Relaxed surfaces of Nb2B3 (Cmcm)

Miller indices refer to the conventional cell with roughly a = 3.3 Å, b = 19.6 Å, c = 3.1 Å. A slab's termination, or an adsorbate's site, needn't be the most stable one. Unless it was free, the lattice is the bulk crystal's, which may come from another functional.

A (131) slab (24 B and 16 Nb atoms), relaxed in r2SCAN:
40
Lattice="4.5528 0 0 0.9469 10.323 0 0 0 22.3075" pbc="T T F"
B 3.129 1.756 7.494
B 3.014 9.055 7.636
Nb 0.832 2.39 7.68
B 1.918 6.13 7.802
B 2.029 0.426 7.889
B 1.878 7.826 8.048
Nb 5.267 9.922 7.96
Nb 4.157 7.014 8.126
Nb 3.101 4.138 8.246
B 0.807 4.872 8.249
B 0.933 0.983 9.567
B 0.816 8.311 9.692
Nb 3.204 1.675 9.814
B 4.279 5.38 9.848
Nb 3.077 9.161 10.016
Nb 1.996 6.243 10.18
Nb 0.936 3.393 10.333
B 5.355 10.008 10.297
B 4.277 7.086 10.444
B 3.202 4.113 10.592
B 3.318 0.205 11.716
B 3.19 7.555 11.863
Nb 1.031 0.925 11.975
B 2.111 4.633 12.011
Nb 0.918 8.398 12.128
Nb 4.39 5.481 12.291
Nb 3.316 2.643 12.493
B 3.188 9.261 12.46
B 2.098 6.33 12.616
B 1.034 3.335 12.74
Nb 3.419 0.18 14.062
B 2.107 9.769 14.059
Nb 3.31 7.627 14.182
Nb 2.2 4.719 14.348
B 1.036 6.815 14.26
B 4.491 3.892 14.418
B 0.996 8.511 14.506
Nb 1.136 1.928 14.627
B 4.453 5.586 14.672
B 3.391 2.562 14.814

A (131) slab with H added as an adsorbate (48 B, 1 H and 32 Nb atoms), relaxed in r2SCAN with the first 40 atoms held:
81
Lattice="9.1057 0 0 0.9469 10.323 0 0 0 22.3075" pbc="T T F"
B 3.129 1.756 6.244
B 7.682 1.756 6.244
Nb 0.832 2.39 6.43
Nb 5.384 2.39 6.43
B 3.014 9.055 6.386
B 7.567 9.055 6.386
B 2.029 0.426 6.639
B 6.582 0.426 6.639
B 1.918 6.13 6.552
B 6.471 6.13 6.552
Nb 5.267 9.922 6.71
Nb 9.82 9.922 6.71
B 1.878 7.826 6.798
B 6.431 7.826 6.798
Nb 4.157 7.014 6.876
Nb 8.71 7.014 6.876
Nb 3.101 4.138 6.996
Nb 7.653 4.138 6.996
B 0.807 4.872 6.999
B 5.36 4.872 6.999
B 0.933 0.983 8.317
B 5.486 0.983 8.317
B 0.816 8.311 8.442
B 5.369 8.311 8.442
Nb 3.204 1.675 8.564
Nb 7.757 1.675 8.564
B 4.279 5.38 8.598
B 8.832 5.38 8.598
Nb 3.077 9.161 8.766
Nb 7.629 9.161 8.766
Nb 1.996 6.243 8.93
Nb 6.549 6.243 8.93
B 5.355 10.008 9.047
B 9.908 10.008 9.047
Nb 0.936 3.393 9.083
Nb 5.489 3.393 9.083
B 4.277 7.086 9.194
B 8.83 7.086 9.194
B 3.202 4.113 9.342
B 7.755 4.113 9.342
B 3.32 0.204 10.465
B 7.871 0.201 10.465
B 3.191 7.556 10.613
B 7.742 7.553 10.613
Nb 1.033 0.923 10.729
Nb 5.585 0.921 10.727
B 2.111 4.634 10.764
B 6.663 4.631 10.759
Nb 0.915 8.398 10.874
Nb 5.47 8.396 10.878
Nb 4.39 5.48 11.043
Nb 8.942 5.482 11.04
Nb 3.313 2.647 11.25
Nb 7.868 2.643 11.236
B 3.185 9.262 11.207
B 7.74 9.258 11.21
B 2.094 6.337 11.352
B 6.649 6.328 11.363
B 1.03 3.342 11.492
B 5.58 3.338 11.503
Nb 3.423 0.161 12.809
Nb 7.975 0.171 12.815
B 2.107 9.768 12.814
B 6.662 9.761 12.81
Nb 3.308 7.622 12.931
Nb 7.863 7.624 12.932
B 1.036 6.811 13.004
B 5.588 6.807 13.005
B 4.521 3.883 13.112
B 9.04 3.889 13.134
Nb 2.199 4.743 13.09
Nb 6.766 4.723 13.094
B 0.997 8.506 13.259
B 5.548 8.504 13.257
Nb 1.131 1.915 13.358
Nb 5.717 1.914 13.367
B 4.453 5.576 13.42
B 9.004 5.582 13.418
B 3.433 2.534 13.59
B 7.952 2.554 13.556
H 2.538 2.969 14.447

A (131) slab with H added as an adsorbate (48 B, 1 H and 32 Nb atoms), relaxed in r2SCAN with the first 40 atoms held:
81
Lattice="9.1057 0 0 0.9469 10.323 0 0 0 22.3075" pbc="T T F"
B 3.129 1.756 6.244
B 7.682 1.756 6.244
Nb 0.832 2.39 6.43
Nb 5.384 2.39 6.43
B 3.014 9.055 6.386
B 7.567 9.055 6.386
B 2.029 0.426 6.639
B 6.582 0.426 6.639
B 1.918 6.13 6.552
B 6.471 6.13 6.552
Nb 5.267 9.922 6.71
Nb 9.82 9.922 6.71
B 1.878 7.826 6.798
B 6.431 7.826 6.798
Nb 4.157 7.014 6.876
Nb 8.71 7.014 6.876
Nb 3.101 4.138 6.996
Nb 7.653 4.138 6.996
B 0.807 4.872 6.999
B 5.36 4.872 6.999
B 0.933 0.983 8.317
B 5.486 0.983 8.317
B 0.816 8.311 8.442
B 5.369 8.311 8.442
Nb 3.204 1.675 8.564
Nb 7.757 1.675 8.564
B 4.279 5.38 8.598
B 8.832 5.38 8.598
Nb 3.077 9.161 8.766
Nb 7.629 9.161 8.766
Nb 1.996 6.243 8.93
Nb 6.549 6.243 8.93
B 5.355 10.008 9.047
B 9.908 10.008 9.047
Nb 0.936 3.393 9.083
Nb 5.489 3.393 9.083
B 4.277 7.086 9.194
B 8.83 7.086 9.194
B 3.202 4.113 9.342
B 7.755 4.113 9.342
B 3.322 0.205 10.489
B 7.866 0.205 10.462
B 3.191 7.551 10.604
B 7.74 7.554 10.613
Nb 1.033 0.92 10.728
Nb 5.585 0.925 10.728
B 2.112 4.629 10.759
B 6.666 4.634 10.759
Nb 0.913 8.391 10.869
Nb 5.465 8.401 10.879
Nb 4.389 5.484 11.037
Nb 8.946 5.479 11.042
Nb 3.312 2.641 11.238
Nb 7.869 2.643 11.236
B 3.181 9.256 11.214
B 7.737 9.263 11.212
B 2.097 6.325 11.359
B 6.649 6.333 11.364
B 1.037 3.332 11.505
B 5.589 3.345 11.48
B 2.071 9.708 12.659
Nb 7.973 0.174 12.805
B 6.642 9.771 12.799
Nb 3.391 0.188 12.887
Nb 3.307 7.613 12.923
Nb 7.86 7.627 12.933
B 1.034 6.808 13.012
B 5.588 6.816 12.992
B 9.051 3.89 13.141
Nb 2.212 4.724 13.094
Nb 6.763 4.719 13.094
B 4.511 3.911 13.162
B 0.993 8.504 13.25
B 5.54 8.512 13.264
Nb 1.154 1.916 13.428
Nb 5.696 1.944 13.352
B 4.459 5.595 13.415
B 9.013 5.579 13.423
B 3.42 2.621 13.551
B 7.957 2.562 13.557
H 2.217 0.607 14.342

A (131) slab with H added as an adsorbate (48 B, 1 H and 32 Nb atoms), relaxed in r2SCAN with the first 40 atoms held:
81
Lattice="9.1057 0 0 0.9469 10.323 0 0 0 22.3075" pbc="T T F"
B 3.129 1.756 6.244
B 7.682 1.756 6.244
Nb 0.832 2.39 6.43
Nb 5.384 2.39 6.43
B 3.014 9.055 6.386
B 7.567 9.055 6.386
B 2.029 0.426 6.639
B 6.582 0.426 6.639
B 1.918 6.13 6.552
B 6.471 6.13 6.552
Nb 5.267 9.922 6.71
Nb 9.82 9.922 6.71
B 1.878 7.826 6.798
B 6.431 7.826 6.798
Nb 4.157 7.014 6.876
Nb 8.71 7.014 6.876
Nb 3.101 4.138 6.996
Nb 7.653 4.138 6.996
B 0.807 4.872 6.999
B 5.36 4.872 6.999
B 0.933 0.983 8.317
B 5.486 0.983 8.317
B 0.816 8.311 8.442
B 5.369 8.311 8.442
Nb 3.204 1.675 8.564
Nb 7.757 1.675 8.564
B 4.279 5.38 8.598
B 8.832 5.38 8.598
Nb 3.077 9.161 8.766
Nb 7.629 9.161 8.766
Nb 1.996 6.243 8.93
Nb 6.549 6.243 8.93
B 5.355 10.008 9.047
B 9.908 10.008 9.047
Nb 0.936 3.393 9.083
Nb 5.489 3.393 9.083
B 4.277 7.086 9.194
B 8.83 7.086 9.194
B 3.202 4.113 9.342
B 7.755 4.113 9.342
B 3.322 0.203 10.463
B 7.873 0.203 10.462
B 3.191 7.554 10.613
B 7.741 7.556 10.613
Nb 1.035 0.922 10.724
Nb 5.585 0.922 10.723
B 2.116 4.63 10.762
B 6.663 4.629 10.761
Nb 0.915 8.396 10.878
Nb 5.471 8.397 10.878
Nb 4.393 5.48 11.041
Nb 8.941 5.483 11.067
Nb 3.313 2.64 11.239
Nb 7.867 2.639 11.234
B 3.188 9.26 11.208
B 7.735 9.269 11.202
B 2.097 6.329 11.374
B 6.646 6.329 11.365
B 1.029 3.342 11.501
B 5.584 3.327 11.478
Nb 3.421 0.173 12.811
Nb 7.975 0.172 12.809
B 2.114 9.765 12.812
B 6.667 9.761 12.803
B 1.067 6.812 12.925
Nb 3.322 7.633 12.93
Nb 7.86 7.656 12.917
B 5.589 6.809 12.962
B 9.067 3.86 13.094
Nb 2.232 4.709 13.104
Nb 6.737 4.687 13.087
B 4.495 3.888 13.194
B 1.003 8.502 13.255
B 5.554 8.506 13.259
Nb 1.146 1.913 13.378
Nb 5.697 1.926 13.369
B 4.463 5.584 13.426
B 9.073 5.56 13.442
B 3.398 2.555 13.568
B 7.955 2.553 13.556
H 8.195 5.948 14.294

A (131) slab with Cl added as an adsorbate (48 B, 1 Cl and 32 Nb atoms), relaxed in r2SCAN with the first 40 atoms held:
81
Lattice="9.1057 0 0 0.9469 10.323 0 0 0 22.3075" pbc="T T F"
B 3.129 1.756 6.244
B 7.682 1.756 6.244
Nb 0.832 2.39 6.43
Nb 5.384 2.39 6.43
B 3.014 9.055 6.386
B 7.567 9.055 6.386
B 2.029 0.426 6.639
B 6.582 0.426 6.639
B 1.918 6.13 6.552
B 6.471 6.13 6.552
Nb 5.267 9.922 6.71
Nb 9.82 9.922 6.71
B 1.878 7.826 6.798
B 6.431 7.826 6.798
Nb 4.157 7.014 6.876
Nb 8.71 7.014 6.876
Nb 3.101 4.138 6.996
Nb 7.653 4.138 6.996
B 0.807 4.872 6.999
B 5.36 4.872 6.999
B 0.933 0.983 8.317
B 5.486 0.983 8.317
B 0.816 8.311 8.442
B 5.369 8.311 8.442
Nb 3.204 1.675 8.564
Nb 7.757 1.675 8.564
B 4.279 5.38 8.598
B 8.832 5.38 8.598
Nb 3.077 9.161 8.766
Nb 7.629 9.161 8.766
Nb 1.996 6.243 8.93
Nb 6.549 6.243 8.93
B 5.355 10.008 9.047
B 9.908 10.008 9.047
Nb 0.936 3.393 9.083
Nb 5.489 3.393 9.083
B 4.277 7.086 9.194
B 8.83 7.086 9.194
B 3.202 4.113 9.342
B 7.755 4.113 9.342
B 3.312 0.203 10.462
B 7.873 0.205 10.467
B 3.19 7.555 10.613
B 7.743 7.552 10.61
Nb 1.029 0.923 10.72
Nb 5.585 0.921 10.717
B 2.113 4.634 10.76
B 6.662 4.632 10.757
Nb 0.914 8.403 10.88
Nb 5.47 8.398 10.876
Nb 4.392 5.475 11.044
Nb 8.941 5.487 11.033
Nb 3.322 2.632 11.241
B 3.187 9.266 11.216
B 7.734 9.265 11.212
Nb 7.848 2.635 11.252
B 2.097 6.335 11.364
B 6.654 6.327 11.367
B 1.032 3.34 11.475
B 5.582 3.342 11.515
B 6.655 9.754 12.719
Nb 3.423 0.194 12.809
Nb 7.967 0.195 12.817
B 2.11 9.772 12.806
Nb 3.314 7.628 12.935
Nb 7.86 7.628 12.932
B 1.034 6.822 13.009
B 5.591 6.816 13.027
B 4.505 3.879 13.089
Nb 2.198 4.721 13.093
Nb 6.763 4.73 13.093
B 9.045 3.902 13.182
B 5.552 8.518 13.248
B 0.994 8.521 13.254
Nb 1.13 1.944 13.365
B 4.465 5.574 13.419
B 9.011 5.594 13.415
B 3.356 2.588 13.535
B 7.965 2.575 13.542
Nb 5.678 1.895 13.623
Cl 5.663 1.311 15.879

A (131) slab with Cl added as an adsorbate (48 B, 1 Cl and 32 Nb atoms), relaxed in r2SCAN with the first 40 atoms held:
81
Lattice="9.1057 0 0 0.9469 10.323 0 0 0 22.3075" pbc="T T F"
B 3.129 1.756 6.244
B 7.682 1.756 6.244
Nb 0.832 2.39 6.43
Nb 5.384 2.39 6.43
B 3.014 9.055 6.386
B 7.567 9.055 6.386
B 2.029 0.426 6.639
B 6.582 0.426 6.639
B 1.918 6.13 6.552
B 6.471 6.13 6.552
Nb 5.267 9.922 6.71
Nb 9.82 9.922 6.71
B 1.878 7.826 6.798
B 6.431 7.826 6.798
Nb 4.157 7.014 6.876
Nb 8.71 7.014 6.876
Nb 3.101 4.138 6.996
Nb 7.653 4.138 6.996
B 0.807 4.872 6.999
B 5.36 4.872 6.999
B 0.933 0.983 8.317
B 5.486 0.983 8.317
B 0.816 8.311 8.442
B 5.369 8.311 8.442
Nb 3.204 1.675 8.564
Nb 7.757 1.675 8.564
B 4.279 5.38 8.598
B 8.832 5.38 8.598
Nb 3.077 9.161 8.766
Nb 7.629 9.161 8.766
Nb 1.996 6.243 8.93
Nb 6.549 6.243 8.93
B 5.355 10.008 9.047
B 9.908 10.008 9.047
Nb 0.936 3.393 9.083
Nb 5.489 3.393 9.083
B 4.277 7.086 9.194
B 8.83 7.086 9.194
B 3.202 4.113 9.342
B 7.755 4.113 9.342
B 3.324 0.204 10.493
B 7.864 0.205 10.46
B 3.191 7.549 10.601
B 7.741 7.555 10.612
Nb 1.035 0.922 10.729
Nb 5.58 0.923 10.73
B 2.112 4.63 10.758
B 6.668 4.634 10.757
Nb 0.913 8.391 10.864
Nb 5.463 8.407 10.885
Nb 4.39 5.485 11.032
Nb 8.947 5.476 11.042
Nb 3.302 2.636 11.241
Nb 7.87 2.64 11.239
B 3.187 9.258 11.21
B 7.738 9.264 11.212
B 2.1 6.326 11.357
B 6.651 6.334 11.363
B 1.033 3.336 11.511
B 5.59 3.346 11.475
B 2.075 9.708 12.623
Nb 7.975 0.181 12.804
B 6.646 9.771 12.814
Nb 3.386 0.18 12.915
Nb 3.305 7.611 12.92
Nb 7.865 7.628 12.933
B 1.038 6.81 13.018
B 5.591 6.819 12.997
B 9.063 3.88 13.106
Nb 2.218 4.727 13.089
Nb 6.763 4.718 13.093
B 4.513 3.917 13.162
B 1 8.509 13.239
B 5.542 8.511 13.265
Nb 5.69 1.948 13.352
B 4.463 5.598 13.411
B 9.021 5.574 13.421
Nb 1.141 1.908 13.523
B 3.425 2.635 13.517
B 7.95 2.559 13.553
Cl 2.138 0.509 15.301

A (131) slab (30 B and 20 Nb atoms), relaxed in r2SCAN:
50
Lattice="4.5528 0 0 0.9469 10.323 0 0 0 24.4528" pbc="T T F"
B 3.133 1.758 7.482
B 3.015 9.058 7.627
Nb 0.832 2.395 7.678
B 1.913 6.132 7.8
B 2.032 0.426 7.891
Nb 5.27 9.919 7.958
Nb 4.165 7.014 8.132
B 1.885 7.828 8.05
Nb 3.097 4.136 8.249
B 0.808 4.874 8.257
B 0.943 0.98 9.55
B 0.822 8.311 9.694
Nb 3.213 1.675 9.804
B 4.284 5.378 9.845
Nb 3.076 9.161 10.019
Nb 1.997 6.241 10.188
Nb 0.928 3.404 10.34
B 5.359 10.01 10.289
B 4.281 7.087 10.451
B 3.203 4.117 10.603
B 3.328 0.215 11.705
B 3.201 7.558 11.844
Nb 1.043 0.924 11.948
B 2.123 4.636 12.008
Nb 0.925 8.398 12.143
Nb 4.393 5.493 12.309
B 3.195 9.254 12.445
Nb 3.329 2.644 12.505
B 2.117 6.333 12.609
B 1.043 3.352 12.748
B 2.115 9.774 13.85
B 1.037 6.803 14.002
Nb 3.443 0.164 14.113
B 4.512 3.881 14.164
Nb 3.321 7.65 14.265
Nb 2.242 4.73 14.434
Nb 1.158 1.893 14.648
B 1.034 8.513 14.608
B 4.496 5.58 14.759
B 3.428 2.587 14.903
B 4.511 9.017 16.196
Nb 2.221 9.754 16.203
Nb 1.153 6.876 16.321
B 3.433 6.062 16.403
Nb 4.601 3.971 16.495
B 2.34 3.141 16.562
B 3.405 7.758 16.653
Nb 3.539 1.173 16.775
B 2.303 4.833 16.826
B 1.238 1.81 16.971

A (010) slab (12 B and 8 Nb atoms), relaxed in r2SCAN:
20
Lattice="3.1279 0 0 0 3.3083 0 0 0 32.4165" pbc="T T F"
Nb 2.346 0 7.437
B 0.782 1.654 8.127
B 2.346 1.654 9.041
Nb 0.782 0 9.993
B 2.346 1.654 10.888
B 0.782 1.654 11.778
Nb 2.346 0 12.68
B 0.782 1.654 13.587
B 2.346 1.654 14.557
Nb 0.782 0 15.282
Nb 2.346 1.654 17.135
B 0.782 0 17.86
B 2.346 0 18.83
Nb 0.782 1.654 19.737
B 2.346 0 20.639
B 0.782 0 21.528
Nb 2.346 1.654 22.424
B 0.782 0 23.376
B 2.346 0 24.289
Nb 0.782 1.654 24.979

A (170) slab (30 B and 20 Nb atoms), relaxed in r2SCAN:
50
Lattice="3.1279 0 0 0 15.1332 0 0 0 24.1133" pbc="T T F"
B 2.346 7.535 7.442
B 0.782 11.765 7.527
B 2.346 0.806 7.583
Nb 2.346 5.162 7.71
B 0.782 6.909 7.799
Nb 0.782 9.349 7.846
B 2.346 11.137 7.858
B 0.782 0.195 7.955
Nb 0.782 2.557 7.964
Nb 2.346 13.53 7.956
B 2.346 3.384 9.541
B 2.346 9.979 9.518
B 0.782 14.228 9.603
Nb 2.346 7.625 9.765
Nb 0.782 11.808 9.917
Nb 2.346 0.916 9.995
Nb 0.782 5.13 10.054
B 0.782 9.357 10.224
B 0.782 2.765 10.291
B 2.346 13.636 10.288
B 0.782 1.61 11.707
B 2.346 5.91 11.72
B 2.346 12.474 11.671
Nb 2.346 10.107 11.897
Nb 0.782 14.322 12.045
Nb 2.346 3.452 12.068
Nb 0.782 7.667 12.217
B 2.346 1.03 12.407
B 0.782 5.299 12.442
B 0.782 11.863 12.393
B 0.782 4.137 13.826
B 2.346 15.009 13.823
B 2.346 8.416 13.889
Nb 0.782 1.725 14.118
Nb 2.346 12.643 14.059
Nb 2.346 5.965 14.196
Nb 0.782 10.149 14.349
B 2.346 3.546 14.51
B 0.782 7.795 14.595
B 0.782 14.39 14.572
Nb 2.346 0.083 16.149
B 2.346 2.445 16.158
Nb 0.782 4.244 16.157
B 0.782 6.637 16.255
Nb 2.346 8.424 16.267
B 2.346 10.864 16.314
Nb 0.782 12.611 16.403
B 0.782 1.835 16.53
B 2.346 6.009 16.586
B 0.782 10.239 16.671

A (151) slab (36 B and 24 Nb atoms), relaxed in r2SCAN:
60
Lattice="4.5528 0 0 -1.457 11.2795 0 0 0 25.8849" pbc="T T F"
B -0.511 6.191 7.476
Nb 0.67 4.232 7.57
B 2.955 4.916 7.891
B 0.6 9.081 7.871
Nb 1.741 7.01 7.993
B -0.53 7.807 8.038
B 3.146 0.746 8.288
Nb 2.852 9.852 8.351
B 0.567 10.684 8.465
Nb 0.84 1.408 8.573
Nb 3.097 3.017 9.36
B 1.883 5.068 9.358
B 0.81 3.657 9.791
B 2.968 7.964 9.763
Nb -0.403 5.855 9.851
Nb 0.671 8.733 10.243
B -0.512 10.93 10.154
B 1.869 6.63 10.278
Nb 3.215 0.261 10.558
B 2.955 9.515 10.659
B -0.284 3.903 11.267
Nb 0.925 1.865 11.383
B 0.797 6.814 11.727
B 3.2 2.506 11.754
Nb 1.985 4.687 11.76
B 1.873 9.757 12.141
B -0.281 5.456 12.226
Nb 3.066 7.571 12.184
Nb -0.415 10.396 12.515
B 0.791 8.359 12.642
B 2.123 2.751 13.243
Nb 3.329 0.714 13.37
B 1.041 1.352 13.744
Nb -0.152 3.538 13.701
B 3.195 5.653 13.659
Nb 0.929 6.423 14.125
B -0.286 8.604 14.131
B 2.117 4.295 14.158
Nb 1.989 9.244 14.502
B 3.199 7.207 14.618
B -0.041 1.594 15.226
Nb -0.3 10.849 15.327
Nb 2.243 2.377 15.642
B 1.045 4.48 15.607
B 3.426 0.18 15.73
Nb 3.318 5.254 16.034
B -0.053 3.145 16.122
B 2.104 7.452 16.094
B 1.031 6.041 16.527
Nb -0.183 8.093 16.524
Nb 2.074 9.702 17.312
B 2.348 0.425 17.42
Nb 0.062 1.258 17.534
B -0.232 10.363 17.597
B 3.445 3.302 17.847
Nb 1.173 4.099 17.891
B 2.314 2.029 18.014
B -0.041 6.194 17.994
Nb 2.244 6.878 18.315
B 3.425 4.918 18.409

A (111) slab (30 B and 20 Nb atoms), relaxed in r2SCAN with the first 17 atoms held:
50
Lattice="4.5528 0 0 -1.202 9.8098 0 0 0 25.6429" pbc="T T F"
B -0.282 6.848 11.271
Nb 1.994 7.752 11.377
B -0.282 8.641 11.48
B 0.92 2.474 11.905
Nb 3.196 3.196 11.989
Nb 0.92 5.034 12.204
B 3.196 5.757 12.288
B 3.196 9.399 12.713
Nb 2.122 0.478 12.816
B -0.155 1.382 12.922
B 2.122 6.585 13.529
Nb -0.155 7.489 13.634
B 2.122 8.378 13.738
B 3.324 2.21 14.163
Nb 1.047 2.932 14.247
Nb 3.324 4.771 14.461
B 1.047 5.493 14.546
B 0.726 3.053 7.465
Nb 2.967 3.743 7.533
Nb 0.681 5.506 7.736
B 2.992 6.187 7.828
B 4.16 1.86 8.195
B 4.196 0.138 8.272
Nb 1.891 1.052 8.409
B 1.868 7.127 8.867
B 1.87 8.891 9.041
Nb -0.414 8.006 9.142
B 3.089 2.739 9.651
Nb 0.803 3.489 9.761
Nb 3.074 5.259 9.966
B 0.811 6.03 10.021
B 0.812 9.656 10.442
Nb 4.27 0.75 10.582
B 2.001 1.642 10.659
Nb -0.021 0.228 15.047
B 1.047 9.152 14.974
B 2.242 1.138 15.183
B -0.04 6.323 15.764
Nb 2.241 7.23 15.828
B -0.049 8.111 15.969
Nb 3.436 2.674 16.486
B 1.167 1.964 16.603
Nb 1.143 4.528 16.697
B 3.42 5.134 17.023
Nb 1.159 9.723 17.219
B 0.063 0.845 17.358
B 3.439 8.96 17.534
B 2.329 6.135 17.957
Nb 0.061 6.987 17.956
B 2.331 7.807 18.165

A (101) slab (60 B and 40 Nb atoms), relaxed in r2SCAN:
100
Lattice="4.5528 0 0 0 19.4876 0 0 0 25.0078" pbc="T T F"
B 1.687 3.312 7.469
Nb 4 3.986 7.455
Nb 1.724 5.758 7.455
B 3.963 6.432 7.469
B 3.961 10.241 7.464
B 3.968 11.928 7.475
B 1.691 17.304 7.475
B 1.685 18.99 7.464
Nb 1.713 11.083 7.573
Nb 3.99 18.148 7.573
B 2.799 0.499 8.331
B 0.522 9.245 8.331
B 0.502 13.032 8.27
B 2.778 16.199 8.27
B 2.8 2.259 8.389
B 0.523 7.485 8.389
Nb 2.772 13.678 8.523
Nb 0.495 15.554 8.523
Nb 0.527 1.358 8.55
Nb 2.803 8.386 8.55
B 3.868 3.221 9.67
Nb 1.606 3.983 9.705
Nb 3.882 5.761 9.705
B 1.592 6.523 9.67
B 1.578 10.185 9.671
Nb 3.875 11.078 9.726
B 1.591 11.994 9.671
B 3.867 17.237 9.671
Nb 1.599 18.153 9.726
B 3.854 19.046 9.671
B 0.414 0.462 10.785
Nb 2.691 1.36 10.791
B 0.411 2.259 10.795
B 2.687 7.485 10.795
Nb 0.415 8.384 10.791
B 2.69 9.281 10.785
B 2.678 12.954 10.772
Nb 0.399 13.698 10.762
Nb 2.675 15.533 10.762
B 0.401 16.278 10.772
Nb 1.487 11.082 11.929
B 3.757 11.992 11.944
B 1.481 17.24 11.944
Nb 3.763 18.149 11.929
B 1.483 3.217 11.963
Nb 3.766 3.963 11.969
Nb 1.49 5.781 11.969
B 3.76 6.527 11.963
B 3.756 10.19 11.951
B 1.48 19.041 11.951
B 0.283 12.961 13.045
Nb 2.553 13.707 13.039
Nb 0.277 15.525 13.039
B 2.559 16.27 13.045
B 2.563 0.446 13.057
Nb 0.28 1.339 13.079
B 2.562 2.248 13.063
B 0.286 7.496 13.063
Nb 2.556 8.405 13.079
B 0.286 9.298 13.057
B 3.641 3.21 14.236
Nb 1.367 3.955 14.245
Nb 3.644 5.789 14.245
B 1.365 6.534 14.236
B 1.352 10.206 14.223
Nb 3.628 11.104 14.217
B 1.355 12.003 14.213
B 3.632 17.229 14.213
Nb 1.352 18.127 14.217
B 3.629 19.025 14.223
B 0.188 0.441 15.337
Nb 2.444 1.334 15.282
B 0.175 2.25 15.336
B 2.452 7.493 15.336
Nb 0.168 8.41 15.282
B 2.465 9.303 15.337
B 2.451 12.964 15.338
Nb 0.16 13.727 15.303
Nb 2.437 15.505 15.303
B 0.175 16.267 15.338
Nb 3.547 3.934 16.484
Nb 1.271 5.81 16.484
Nb 1.24 11.101 16.458
Nb 3.516 18.13 16.458
B 3.519 12.003 16.619
B 1.243 17.228 16.619
B 1.264 3.288 16.738
B 3.541 6.455 16.738
B 3.52 10.243 16.677
B 1.244 18.989 16.677
Nb 0.053 1.339 17.435
Nb 2.329 8.405 17.435
B 2.358 0.497 17.543
B 2.351 2.184 17.533
B 0.075 7.56 17.533
B 0.082 9.246 17.543
B 0.079 13.056 17.539
B 2.356 16.176 17.539
Nb 2.319 13.729 17.553
Nb 0.043 15.502 17.553
